Relaxed crystal structures

Ni2GaSbO6 (R3), relaxed in r2SCAN+U:
{"group": "R3", "cell": {"a": 5.109, "c": 13.673}, "sites": [["Ni", "3a", 0, 0, 0], ["Ni", "3a", 0, 0, 0.4968], ["Ga", "3a", 0, 0, 0.2068], ["Sb", "3a", 0, 0, 0.7008], ["O", "9b", 0.0399, 0.6829, 0.2695], ["O", "9b", 0.0403, 0.3559, 0.7695]]}

TlNi2SbO6 (R3), relaxed in r2SCAN+U:
{"group": "R3", "cell": {"a": 5.292, "c": 14.149}, "sites": [["Tl", "3a", 0, 0, 0], ["Ni", "3a", 0, 0, 0.2122], ["Ni", "3a", 0, 0, 0.7218], ["Sb", "3a", 0, 0, 0.5172], ["O", "9b", 0.0067, 0.323, 0.1222], ["O", "9b", 0.0665, 0.7008, 0.2812]]}

BiNi2InO6 (R3), relaxed in r2SCAN+U:
{"group": "R3", "cell": {"a": 5.318, "c": 14.183}, "sites": [["Bi", "3a", 0, 0, 0], ["Ni", "3a", 0, 0, 0.2054], ["Ni", "3a", 0, 0, 0.7039], ["In", "3a", 0, 0, 0.494], ["O", "9b", 0.0382, 0.3579, 0.2731], ["O", "9b", 0.0477, 0.688, 0.7716]]}

Ni2InNbO6 (R3), relaxed in r2SCAN+U:
{"group": "R3", "cell": {"a": 5.212, "c": 14.134}, "sites": [["Ni", "3a", 0, 0, 0], ["Ni", "3a", 0, 0, 0.5027], ["In", "3a", 0, 0, 0.21], ["Nb", "3a", 0, 0, 0.7062], ["O", "9b", 0.0126, 0.7151, 0.6039], ["O", "9b", 0.0224, 0.3425, 0.7658]]}
